Relaxed crystal structures

HfMoSb4 (Cm), relaxed in HSE06:
{"group": "Cm", "cell": {"a": 10.264, "b": 3.625, "c": 8.396, "beta": 119.49}, "sites": [["Hf", "2a", 0, 0, 0], ["Mo", "2a", 0.305, 0, 0.3839], ["Sb", "2a", 0.2911, 0, 0.7127], ["Sb", "2a", 0.5625, 0, 0.311], ["Sb", "2a", 0.7578, 0, 0.0988], ["Sb", "2a", 0.9957, 0, 0.645]]}

CdAlBiTe (R3m), relaxed in HSE06:
{"group": "R3m", "cell": {"a": 4.543, "c": 22.478}, "sites": [["Cd", "3a", 0, 0, 0], ["Al", "3a", 0, 0, 0.4991], ["Bi", "3a", 0, 0, 0.1276], ["Te", "3a", 0, 0, 0.6174]]}

Cs2Ag2ZrTe4 (C222), relaxed in HSE06:
{"group": "C222", "cell": {"a": 6.66, "b": 15.476, "c": 6.651}, "sites": [["Cs", "4k", 0.25, 0.25, 0.2579], ["Ag", "2a", 0, 0, 0], ["Ag", "2c", 0.5, 0, 0.5], ["Zr", "2b", 0, 0.5, 0], ["Te", "8l", 0.2375, 0.3963, 0.763]]}

AgSbTe (C2/m), relaxed in HSE06:
{"group": "C2/m", "cell": {"a": 8.343, "b": 4.571, "c": 9.404, "beta": 92.02}, "sites": [["Ag", "4i", 0.243, 0, 0.0909], ["Sb", "4i", 0.1817, 0, 0.5771], ["Te", "4i", 0.4069, 0, 0.8099]]}

Tm2SnTe (I41/amd), relaxed in HSE06:
{"group": "I4_1/amd", "origin": 2, "cell": {"a": 6.102, "c": 12.288}, "sites": [["Tm", "8e", 0, 0.25, 0.1193], ["Sn", "4a", 0, 0.75, 0.125], ["Te", "4b", 0, 0.25, 0.375]]}

NbSb2 (C2/m), relaxed in HSE06:
{"group": "C2/m", "cell": {"a": 10.223, "b": 3.639, "c": 8.327, "beta": 120.05}, "sites": [["Nb", "4i", 0.1519, 0, 0.1906], ["Sb", "4i", 0.4052, 0, 0.1115], ["Sb", "4i", 0.1482, 0, 0.5353]]}
